Relaxed structures from a DFT study of these cases:
- an In vacancy with added 2 H near the interface of amorphous Al2O3 on amorphous In3GaZn2O8
- an In vacancy near the interface of amorphous Al2O3 on amorphous In3GaZn2O8

They can include metastable forms and reference structures, such as a clean host or a free molecule. Learned potentials proposed many of the starting structures, and made any amorphous part.

A periodic cell (Al52Ga10H2In29O158Zn20, charge +2, net moment 1 μB), relaxed in r2SCAN:
271
Lattice="11 0 0 0 11 0 0 0 26.1985" pbc="T T T"
O 0.342 10.132 0.208
In 8.303 3.515 0.301
O 7.514 9.462 0.25
In 2.537 3.796 0.597
O 5.58 7.121 0.625
Zn 6.866 0.208 0.833
Zn 3.543 0.416 0.775
O 9.243 5.196 1.01
Ga 5.731 5.236 1.058
In 3.506 7.488 1.109
In 9.388 9.176 1.076
O 5.949 3.203 1.162
O 1.353 7.791 1.194
O 3.847 5.242 1.434
In 0.093 6.1 1.41
Zn 0.045 2.563 1.556
O 9.187 2.29 1.712
O 3.27 9.739 1.737
O 3.276 2.115 1.929
Zn 1.333 9.76 1.949
O 1.032 4.075 2.297
O 9.405 7.553 2.418
O 5.808 0.174 2.474
O 0.855 0.895 2.512
O 8.805 10.599 2.543
Zn 8.437 5.782 2.669
In 5.297 2.194 2.821
O 6.512 5.631 2.798
O 3.952 7.33 3.19
Ga 10.308 0.228 3.384
Zn 4.059 5.24 3.415
Ga 2.292 1.638 3.468
Zn 8.835 2.837 3.495
O 0.188 9.549 3.615
In 4.271 9.56 3.563
O 0.544 6.61 3.651
O 7.139 2.074 3.955
O 9.407 4.591 4.042
Ga 10.157 7.825 4.109
In 7.244 10.782 4.12
O 6.13 9.009 4.227
O 3.49 0.462 4.295
O 4.667 3.599 4.265
In 0.614 4.533 4.333
Zn 2.299 7.217 4.275
In 6.352 6.96 4.523
O 10.041 1.587 4.557
O 1.741 2.663 4.914
O 2.62 5.382 4.854
O 8.488 7.205 5.019
O 2.877 8.837 5.217
Zn 1.109 9.62 5.351
In 6.303 2.989 5.644
O 8.761 10.248 5.592
O 6.802 5.102 5.834
O 6.276 0.586 5.935
O 10.788 8.215 5.916
Zn 4.263 0.594 6.043
In 8.926 5.113 6.058
In 3.16 3.937 6.151
O 5.08 7.078 6.213
In 9.222 1.112 6.4
O 0.067 4.944 6.353
Zn 1.153 1.71 6.563
O 4.527 2.443 6.671
O 8.113 3.001 6.768
In 8.801 8.481 6.797
O 1.124 10.773 6.872
Zn 0.354 6.686 7.052
In 3.798 8.355 7.096
Zn 5.795 5.742 7.371
O 10.56 2.119 7.569
O 9.278 6.541 7.678
O 4.339 10.373 7.664
O 2.134 2.94 7.764
O 1.741 7.87 7.902
In 6.466 10.871 7.879
O 7.14 8.895 8.004
O 4.2 4.811 8.102
Ga 0.933 9.581 8.226
O 8.44 0.504 8.345
In 4.063 2.686 8.718
In 8.069 2.571 8.826
O 10.212 9.27 8.894
O 6.062 1.797 8.96
In 0.411 3.231 9.073
O 6.498 5.976 9.243
O 4.271 8.024 9.249
Zn 8.567 5.713 9.268
O 9.366 3.988 9.668
In 6.527 8.084 9.81
O 1.878 9.811 9.839
Zn 2.273 7.725 9.893
In 4.024 10.193 9.855
O 3.38 1.191 9.995
In 9.421 0.056 10.145
In 4.59 5.507 10.075
O 10.882 1.506 10.345
O 1.877 3.969 10.377
Ga 10.2 8.128 10.409
O 8.562 7.279 10.484
Zn 1.563 0.667 10.569
O 6.018 10.016 10.603
O 4.666 3.501 10.711
O 0.593 6.992 10.655
O 8.05 1.625 10.856
Zn 6.026 1.881 10.938
O 3.208 6.558 11.295
Ga 3.038 2.975 11.592
O 9.996 9.601 11.579
O 6.151 7.121 11.849
In 9.285 2.864 11.921
In 1.336 5.404 11.921
Zn 8.162 6.371 12.19
H 3.551 6.892 12.17
O 3.619 10.174 12.175
H 3.278 0.105 12.3
O 2.175 1.465 12.282
O 10.879 3.955 12.435
O 8.005 4.539 12.516
O 5.382 1.341 12.625
Zn 5.656 10.382 12.597
O 5.724 8.008 12.8
O 2.915 4.279 12.862
O 10.088 1.335 13.304
O 8.647 7.782 13.404
Ga 9.986 9.102 13.364
Ga 0.928 1.368 13.634
O 0.625 8.294 13.749
In 2.561 9.151 13.658
O 3.59 7.289 13.908
O 0.824 5.649 14.031
Ga 5.837 2.226 14.138
Zn 4.056 5.135 14.052
O 5.72 4.071 14.159
Al 10.979 4.145 14.183
Al 7.581 4.266 14.222
O 7.694 2.446 14.356
O 6.266 10.212 14.472
O 1.461 10.826 14.457
In 7.071 8.279 14.636
O 0.94 2.808 14.77
O 9.477 9.976 14.892
O 9.416 4.478 14.952
Al 0.682 7.041 15.01
In 9.13 1.113 15.207
O 7.319 5.772 15.314
O 3.085 9.241 15.688
O 5.212 1.527 15.772
O 10.143 7.224 15.879
Al 3.667 7.532 15.912
O 4.066 5.692 15.965
Al 8.992 5.879 15.996
O 5.599 7.601 15.984
Al 6.078 10.968 16.093
O 1.934 6.802 16.182
Al 1.844 10.429 16.204
O 2.952 3.436 16.396
Al 5.794 5.768 16.421
Al 9.74 8.952 16.351
Al 1.244 2.59 16.56
O 8.04 8.487 16.621
O 7.718 0.386 16.669
O 10.367 2.006 16.705
Al 2.385 5.102 16.693
O 2.028 1.038 16.836
Al 4.515 2.79 16.904
O 0.32 9.632 16.906
O 0.583 4.278 17.035
O 5.772 4.079 17.175
O 5.476 9.817 17.312
Al 9.777 3.497 17.47
O 8.86 5.057 17.529
Al 6.518 8.246 17.504
O 8.037 2.786 17.864
O 3.859 7.71 17.873
O 6.623 6.347 17.969
Al 7.257 4.345 18.148
O 2.599 10.184 18.187
Al 7.869 1.11 18.296
Al 4.109 9.372 18.349
O 4.223 1.906 18.386
O 2.514 5.274 18.445
Al 2.53 1.052 18.675
O 1.403 2.517 18.735
Al 0.842 9.564 18.653
Al 2.706 6.924 18.955
Al 1.095 4.331 19.095
O 6.461 0.511 19.187
O 10.18 3.436 19.248
O 1.312 7.945 19.157
O 6.799 8.514 19.243
O 10.137 9.044 19.241
O 9.311 0.787 19.303
O 0.795 0.158 19.533
Al 10.868 1.779 19.515
O 0.008 5.698 19.488
Al 7.195 6.777 19.689
Al 5.052 1.481 19.93
O 7.487 4.689 19.889
Al 10.651 7.399 19.917
Al 9.409 5.004 20.027
O 8.9 6.778 20.043
O 4.524 9.337 20.142
Al 6.367 9.952 20.325
Al 9.455 10.289 20.258
O 3.34 0.837 20.375
O 3.43 6.754 20.543
O 5.862 2.809 20.918
O 1.843 4.26 20.868
O 5.914 6.366 20.862
O 7.962 10.166 21.1
O 0.428 1.868 21.248
Al 6.082 4.617 21.307
Al 4.809 7.738 21.302
Al 0.937 0.158 21.443
O 5.538 0.334 21.413
O 2.056 9.798 21.549
Al 3.768 10.447 21.497
Al 2.929 5.461 21.619
O 0.133 7.406 21.633
O 9.752 4.653 21.736
O 10.402 10.365 21.725
O 6.16 8.745 21.968
Al 1.367 3.057 22.072
O 4.344 4.545 22.195
Al 6.407 1.685 22.256
Al 1.687 8.133 22.398
Al 0.136 5.747 22.558
O 3.618 8.271 22.581
O 8.1 2.135 22.689
Al 7.557 9.485 22.678
O 7.135 4.765 22.812
O 1.913 6.297 22.782
Al 8.692 3.861 22.908
O 2.759 2.364 22.97
O 0.687 4.048 23.298
O 3.936 10.876 23.326
O 0.967 0.398 23.438
Al 10.466 9.988 23.439
Al 4.106 3.375 23.508
O 8.998 8.856 23.493
O 7.013 10.967 23.645
O 5.551 2.349 23.68
Al 2.604 0.841 23.883
O 0.744 8.786 23.878
O 10.133 5.941 24
O 5.011 6.409 24.064
Al 8.325 1.211 24.238
Al 6.55 5.711 24.223
Al 4.115 7.858 24.208
Al 5.355 10.742 24.386
Al 9.301 7.365 24.483
O 9.779 0.283 24.573
O 9.272 3.497 24.553
O 7.578 7.058 24.831
O 5.355 9.039 24.829
Al 10.967 4.1 24.89
O 3.987 3.397 25.287
Al 0.455 0.712 25.361
O 2.804 8.033 25.361
O 2.281 0.738 25.57
Al 5.657 2.588 25.601
O 6.565 4.56 25.569
Al 1.014 8.441 25.647
O 7.418 1.754 25.663
O 5.143 0.746 25.845
O 0.352 2.465 25.803
Al 6.545 8.158 25.812
O 10.251 7.824 25.89
O 1.028 5.043 25.977

A periodic cell (Al52Ga10H2In29O158Zn20, charge +2, net moment 1 μB), relaxed in r2SCAN:
271
Lattice="11 0 0 0 11 0 0 0 26.1985" pbc="T T T"
O 0.346 10.132 0.211
In 8.303 3.52 0.305
O 7.518 9.464 0.252
In 2.537 3.793 0.597
O 5.58 7.123 0.627
Zn 6.875 0.212 0.837
Zn 3.55 0.414 0.779
O 9.244 5.2 1.013
Ga 5.73 5.238 1.061
In 3.506 7.488 1.113
In 9.39 9.177 1.08
O 5.95 3.206 1.163
O 1.354 7.791 1.199
O 3.846 5.243 1.432
In 0.095 6.1 1.418
Zn 0.043 2.564 1.564
O 9.184 2.295 1.717
O 3.268 9.737 1.739
O 3.273 2.116 1.929
Zn 1.331 9.761 1.956
O 1.029 4.077 2.304
O 9.403 7.556 2.424
O 5.807 0.178 2.472
O 0.85 0.896 2.518
O 8.803 10.602 2.545
Zn 8.434 5.788 2.671
In 5.295 2.195 2.82
O 6.51 5.634 2.8
O 3.946 7.327 3.196
Ga 10.304 0.227 3.394
Zn 4.047 5.237 3.413
Ga 2.288 1.641 3.469
Zn 8.829 2.838 3.501
O 0.185 9.549 3.624
In 4.264 9.557 3.567
O 0.538 6.613 3.66
O 7.135 2.074 3.963
O 9.4 4.594 4.046
Ga 10.15 7.827 4.118
In 7.237 10.781 4.122
O 6.127 9.008 4.216
O 3.484 0.459 4.289
O 4.66 3.6 4.26
In 0.605 4.535 4.341
Zn 2.294 7.217 4.287
In 6.34 6.961 4.527
O 10.035 1.589 4.565
O 1.734 2.662 4.918
O 2.611 5.38 4.852
O 8.479 7.208 5.024
O 2.873 8.84 5.226
Zn 1.101 9.617 5.363
In 6.29 2.996 5.642
O 8.759 10.247 5.589
O 6.787 5.109 5.833
O 6.268 0.574 5.94
O 10.777 8.213 5.928
Zn 4.252 0.589 6.037
In 8.913 5.124 6.058
In 3.151 3.942 6.157
O 5.078 7.104 6.226
In 9.196 1.113 6.401
O 0.054 4.944 6.363
Zn 1.145 1.696 6.556
O 4.513 2.433 6.657
O 8.101 3.009 6.768
In 8.786 8.487 6.806
O 1.134 10.762 6.887
Zn 0.339 6.685 7.069
In 3.79 8.379 7.112
Zn 5.783 5.754 7.374
O 10.552 2.092 7.571
O 9.254 6.542 7.687
O 4.303 10.413 7.691
O 2.122 2.928 7.767
O 1.732 7.865 7.918
In 6.434 10.874 7.896
O 7.125 8.906 8.012
O 4.185 4.789 8.054
Ga 0.919 9.569 8.239
O 8.406 0.52 8.349
In 4.061 2.679 8.701
In 8.038 2.584 8.822
O 10.181 9.292 8.885
O 6.038 1.804 8.967
In 0.403 3.204 9.068
O 4.277 8.074 9.248
Zn 8.527 5.725 9.275
O 6.45 5.971 9.253
O 9.352 3.993 9.664
In 6.469 8.093 9.806
Zn 2.257 7.63 9.902
O 1.852 9.807 9.855
In 3.983 10.201 9.888
In 4.506 5.512 10.045
In 9.364 0.056 10.15
O 3.321 1.24 10.053
O 10.824 1.513 10.371
O 1.859 3.854 10.429
Ga 10.147 8.141 10.392
O 8.498 7.311 10.473
Zn 1.473 0.602 10.601
O 0.487 6.965 10.608
O 5.992 10.053 10.606
O 4.649 3.502 10.714
O 8.024 1.653 10.867
Zn 6.029 1.928 10.957
O 3.094 6.42 11.186
Ga 3.053 2.791 11.489
O 9.982 9.612 11.582
In 9.313 2.913 11.855
In 1.361 5.42 11.851
O 6.143 7.169 11.883
Zn 8.15 6.39 12.178
O 3.602 10.166 12.194
H 3.209 0.075 12.338
O 2.113 1.386 12.304
O 10.883 4.027 12.412
O 8.011 4.553 12.488
O 5.314 1.389 12.627
Zn 5.632 10.427 12.603
O 5.748 8.059 12.819
O 2.993 4.014 13.009
O 10.051 1.418 13.328
O 8.65 7.777 13.41
Ga 10.007 9.072 13.361
In 2.592 9.063 13.647
Ga 0.873 1.299 13.657
H 2.482 3.584 13.731
O 0.639 8.231 13.717
Zn 4.16 5.392 13.928
O 0.973 5.586 14.04
O 3.631 7.275 14.045
Ga 5.78 2.304 14.124
O 5.698 4.16 14.086
Al 10.987 4.152 14.159
Al 7.574 4.298 14.193
O 7.633 2.493 14.381
O 1.419 10.759 14.448
O 6.272 10.244 14.467
In 7.086 8.315 14.647
O 1.046 2.834 14.69
O 9.436 4.508 14.909
O 9.491 9.978 14.874
Al 0.725 6.996 15.001
In 9.066 1.127 15.193
O 7.328 5.773 15.315
O 3.096 9.249 15.689
O 5.192 1.558 15.755
O 10.168 7.215 15.843
Al 3.681 7.537 15.95
O 4.084 5.694 16.009
Al 9.003 5.884 15.98
O 5.63 7.613 16.005
Al 6.056 10.996 16.085
O 1.935 6.81 16.224
Al 1.842 10.417 16.192
Al 9.769 8.944 16.328
O 2.962 3.437 16.386
Al 5.808 5.776 16.434
Al 1.263 2.597 16.528
O 10.382 2.041 16.612
O 8.073 8.492 16.625
O 7.699 0.398 16.666
Al 2.421 5.112 16.696
O 2.024 1.035 16.813
Al 4.525 2.807 16.91
O 0.328 9.627 16.913
O 0.599 4.273 17.015
O 5.799 4.075 17.172
O 5.485 9.833 17.312
Al 9.804 3.499 17.455
O 8.883 5.054 17.508
Al 6.545 8.261 17.507
O 8.068 2.784 17.858
O 3.872 7.721 17.889
O 6.65 6.347 17.975
Al 7.285 4.345 18.142
O 2.607 10.193 18.189
Al 7.875 1.114 18.297
O 4.23 1.91 18.383
Al 4.12 9.384 18.354
O 2.529 5.267 18.454
Al 2.537 1.052 18.667
O 1.412 2.512 18.731
Al 0.852 9.564 18.659
Al 2.715 6.923 18.959
Al 1.108 4.327 19.097
O 6.47 0.519 19.192
O 10.199 3.435 19.238
O 1.325 7.947 19.167
O 6.816 8.522 19.246
O 9.326 0.786 19.291
O 10.151 9.043 19.253
O 0.803 0.158 19.54
Al 10.883 1.78 19.524
O 0.02 5.696 19.485
Al 7.21 6.78 19.69
Al 5.058 1.486 19.932
O 7.508 4.683 19.886
Al 10.664 7.398 19.921
Al 9.424 5.002 20.029
O 8.914 6.776 20.047
O 4.536 9.341 20.146
Al 6.376 9.957 20.331
Al 9.466 10.292 20.26
O 3.349 0.84 20.372
O 3.442 6.753 20.547
O 5.871 2.812 20.92
O 1.851 4.259 20.873
O 5.928 6.367 20.86
O 7.972 10.177 21.103
O 0.437 1.87 21.254
Al 6.094 4.618 21.307
Al 4.819 7.739 21.305
Al 0.945 0.158 21.45
O 5.545 0.338 21.415
Al 3.777 10.452 21.498
Al 2.939 5.462 21.623
O 0.144 7.403 21.637
O 2.066 9.8 21.553
O 9.768 4.647 21.736
O 10.408 10.369 21.73
O 6.172 8.748 21.968
Al 1.374 3.059 22.079
O 4.354 4.547 22.196
Al 6.416 1.688 22.259
Al 1.697 8.134 22.402
Al 0.145 5.747 22.565
O 3.627 8.271 22.584
O 8.109 2.14 22.689
Al 7.566 9.492 22.68
O 7.147 4.77 22.813
O 1.924 6.296 22.787
Al 8.703 3.865 22.91
O 2.767 2.365 22.972
O 0.695 4.048 23.307
O 3.944 10.878 23.327
O 0.975 0.4 23.441
Al 10.473 9.991 23.443
Al 4.114 3.378 23.51
O 9.005 8.858 23.495
O 7.021 10.973 23.647
O 5.559 2.353 23.683
Al 2.612 0.842 23.887
O 0.75 8.787 23.881
O 10.131 5.939 23.998
O 5.018 6.411 24.063
Al 8.335 1.22 24.242
Al 6.556 5.713 24.224
Al 4.121 7.859 24.212
Al 5.363 10.744 24.388
Al 9.305 7.367 24.485
O 9.787 0.287 24.577
O 9.278 3.491 24.557
O 7.582 7.06 24.835
O 5.36 9.041 24.831
Al 10.972 4.096 24.897
O 3.991 3.398 25.288
Al 0.462 0.711 25.366
O 2.808 8.032 25.363
O 2.288 0.737 25.573
Al 5.661 2.588 25.603
O 6.569 4.563 25.57
O 7.423 1.757 25.667
Al 1.017 8.441 25.651
O 5.147 0.749 25.846
O 0.361 2.464 25.811
Al 6.548 8.159 25.816
O 10.255 7.825 25.891
O 1.028 5.043 25.982

A periodic cell (Al52Ga10H2In29O158Zn20, charge +2, net moment 1 μB), relaxed in r2SCAN:
271
Lattice="11 0 0 0 11 0 0 0 26.1985" pbc="T T T"
O 0.353 10.132 0.208
In 8.309 3.511 0.304
O 7.522 9.458 0.258
In 2.537 3.776 0.604
O 5.582 7.117 0.633
Zn 6.876 0.208 0.828
Zn 3.556 0.398 0.777
O 9.252 5.188 1.011
Ga 5.734 5.23 1.063
In 3.505 7.472 1.114
In 9.398 9.172 1.081
O 5.956 3.194 1.165
O 1.355 7.788 1.197
O 3.851 5.226 1.437
In 0.099 6.093 1.41
Zn 0.043 2.527 1.567
O 9.181 2.275 1.711
O 3.278 9.723 1.74
O 3.284 2.09 1.936
Zn 1.34 9.758 1.951
O 1.039 4.039 2.296
O 9.423 7.538 2.413
O 5.82 0.154 2.472
O 0.855 0.866 2.532
O 8.822 10.585 2.555
Zn 8.445 5.771 2.671
In 5.309 2.171 2.818
O 6.519 5.618 2.799
O 3.959 7.307 3.194
Ga 10.315 0.194 3.428
Zn 4.063 5.208 3.415
Ga 2.302 1.608 3.473
Zn 8.839 2.81 3.498
O 0.563 6.581 3.646
O 0.205 9.518 3.627
In 4.277 9.531 3.566
O 7.149 2.037 3.97
O 9.416 4.566 4.035
Ga 10.182 7.796 4.103
In 7.248 10.752 4.121
O 6.138 8.982 4.228
O 3.494 0.426 4.302
O 4.674 3.567 4.265
In 0.621 4.503 4.327
Zn 2.318 7.183 4.296
In 6.352 6.936 4.532
O 10.056 1.58 4.577
O 2.626 5.342 4.847
O 1.742 2.628 4.92
O 8.508 7.173 5.005
O 2.902 8.805 5.233
Zn 1.135 9.583 5.353
In 6.299 2.955 5.646
O 8.806 10.228 5.555
O 6.81 5.07 5.808
O 10.818 8.168 5.92
O 6.282 0.536 5.957
In 8.935 5.094 6.046
Zn 4.257 0.551 6.056
In 3.151 3.897 6.156
O 5.072 7.044 6.224
In 9.19 1.092 6.399
O 0.078 4.904 6.351
Zn 1.133 1.662 6.551
O 4.525 2.398 6.665
O 8.115 2.984 6.774
In 8.832 8.455 6.765
O 1.163 10.728 6.873
Zn 0.373 6.641 7.07
In 3.824 8.356 7.121
Zn 5.777 5.664 7.339
O 10.557 2.005 7.62
O 9.286 6.499 7.678
O 4.294 10.386 7.728
O 2.127 2.872 7.767
O 1.768 7.837 7.929
O 7.127 8.822 7.883
In 6.427 10.815 7.911
O 4.165 4.749 8.04
Ga 0.942 9.543 8.224
O 8.393 0.481 8.341
In 4.057 2.632 8.712
In 8.019 2.546 8.826
O 10.192 9.261 8.853
O 6.039 1.81 9.008
In 0.44 3.129 9.099
O 6.474 5.834 9.215
Zn 8.599 5.646 9.262
O 4.364 8.056 9.257
In 6.539 7.934 9.649
O 9.367 3.912 9.683
Zn 2.239 7.632 9.925
O 1.821 9.767 9.866
In 4.474 5.502 10.007
In 3.954 10.157 9.964
In 9.466 0.053 10.077
O 3.354 1.218 10.098
O 6.16 10.068 10.185
O 10.892 1.475 10.42
O 1.889 3.861 10.419
O 8.516 7.253 10.432
Ga 10.148 8.124 10.376
O 0.474 6.94 10.603
O 4.645 3.522 10.73
Zn 1.549 0.52 10.759
H 6.653 10.638 10.79
O 8.011 1.583 10.889
Zn 6.037 2.092 11.018
O 3.093 6.422 11.169
Ga 3.058 2.79 11.518
O 9.951 9.597 11.551
In 1.367 5.41 11.849
O 6.212 7.211 11.818
In 9.314 2.883 11.855
O 3.692 9.926 12.064
Zn 8.174 6.383 12.177
O 2.063 1.481 12.342
O 10.866 4.04 12.405
O 8.005 4.542 12.477
O 5.296 1.503 12.684
O 5.847 8.119 12.726
O 2.997 4.056 13.015
Zn 5.066 10.64 13.111
Ga 9.987 9.093 13.347
O 10.023 1.445 13.355
O 8.636 7.79 13.398
In 2.557 9.093 13.552
Ga 0.853 1.343 13.68
H 2.492 3.627 13.739
O 0.614 8.254 13.691
Zn 4.15 5.457 13.913
O 0.959 5.614 14.028
O 3.605 7.308 14.036
O 5.705 4.24 14.1
Ga 5.779 2.4 14.197
Al 10.972 4.184 14.151
Al 7.591 4.346 14.201
O 7.625 2.547 14.439
O 1.367 10.774 14.428
In 7.068 8.353 14.634
O 6.209 10.288 14.576
O 1.014 2.874 14.718
O 9.427 4.56 14.901
O 9.445 9.997 14.858
Al 0.721 7.03 14.983
In 9.053 1.155 15.217
O 7.328 5.819 15.322
O 3.081 9.292 15.632
O 5.181 1.604 15.796
O 10.163 7.252 15.834
Al 3.658 7.576 15.914
O 4.068 5.729 16.011
Al 8.999 5.927 15.987
O 5.617 7.651 15.997
Al 6.044 0.051 16.182
O 1.914 6.842 16.222
Al 1.822 10.44 16.157
Al 9.751 8.973 16.316
O 2.943 3.469 16.397
Al 5.793 5.811 16.424
Al 1.247 2.623 16.547
O 10.364 2.064 16.637
O 8.056 8.52 16.62
O 7.703 0.429 16.704
Al 2.413 5.15 16.694
O 2.012 1.053 16.801
Al 4.5 2.855 16.942
O 0.309 9.658 16.901
O 0.58 4.299 17.042
O 5.785 4.111 17.177
O 5.468 9.858 17.357
Al 9.795 3.53 17.471
O 8.875 5.086 17.51
Al 6.531 8.283 17.509
O 8.055 2.821 17.876
O 3.852 7.747 17.878
O 6.638 6.375 17.974
Al 7.273 4.386 18.142
O 2.595 10.212 18.185
Al 7.876 1.156 18.329
O 4.213 1.937 18.398
Al 4.098 9.397 18.372
O 2.52 5.29 18.453
Al 0.839 9.586 18.645
Al 2.522 1.063 18.664
O 1.402 2.527 18.725
Al 2.703 6.946 18.953
Al 1.096 4.35 19.089
O 6.462 0.549 19.2
O 1.314 7.971 19.164
O 9.322 0.816 19.316
O 10.193 3.457 19.252
O 6.81 8.542 19.251
O 10.141 9.065 19.25
O 0.796 0.175 19.539
Al 10.879 1.801 19.533
O 0.013 5.719 19.493
Al 7.203 6.803 19.695
Al 5.045 1.506 19.941
O 7.499 4.713 19.888
Al 10.657 7.421 19.925
Al 9.417 5.026 20.039
O 8.907 6.8 20.057
O 4.527 9.355 20.156
Al 6.37 9.975 20.334
Al 9.462 10.31 20.265
O 3.338 0.851 20.375
O 3.433 6.772 20.541
O 5.867 2.83 20.923
O 1.849 4.27 20.867
O 5.92 6.386 20.865
O 7.966 10.192 21.106
O 0.439 1.881 21.259
Al 6.09 4.637 21.309
Al 4.811 7.755 21.306
O 5.538 0.356 21.42
Al 0.945 0.168 21.451
Al 3.772 10.468 21.503
Al 2.935 5.474 21.614
O 0.141 7.419 21.64
O 2.065 9.81 21.557
O 9.762 4.661 21.741
O 10.408 10.379 21.733
O 6.165 8.763 21.971
Al 1.379 3.071 22.078
O 4.35 4.561 22.195
Al 6.412 1.705 22.259
Al 1.697 8.141 22.403
Al 0.143 5.756 22.566
O 3.624 8.272 22.591
O 8.107 2.144 22.691
Al 7.565 9.496 22.679
O 7.145 4.776 22.816
O 1.92 6.303 22.783
Al 8.702 3.871 22.914
O 2.771 2.376 22.973
O 0.695 4.055 23.306
O 3.944 10.884 23.331
O 0.979 0.409 23.445
Al 10.471 9.989 23.442
Al 4.114 3.393 23.514
O 9.003 8.858 23.492
O 5.559 2.366 23.684
O 7.02 10.971 23.651
Al 2.616 0.855 23.89
O 0.753 8.794 23.882
O 10.133 5.945 24.001
O 5.015 6.404 24.077
Al 8.334 1.216 24.238
Al 6.557 5.712 24.232
Al 4.12 7.854 24.216
Al 5.363 10.738 24.388
Al 9.303 7.369 24.485
O 9.787 0.285 24.575
O 9.281 3.496 24.558
O 7.582 7.059 24.839
O 5.359 9.037 24.836
Al 10.976 4.095 24.898
O 3.991 3.396 25.293
Al 0.466 0.71 25.36
O 2.808 8.028 25.366
O 2.293 0.743 25.577
Al 5.662 2.587 25.603
O 6.571 4.558 25.575
Al 1.019 8.442 25.65
O 7.424 1.754 25.663
O 5.151 0.745 25.845
O 0.361 2.46 25.811
Al 6.548 8.156 25.822
O 10.256 7.828 25.888
O 1.037 5.039 25.983
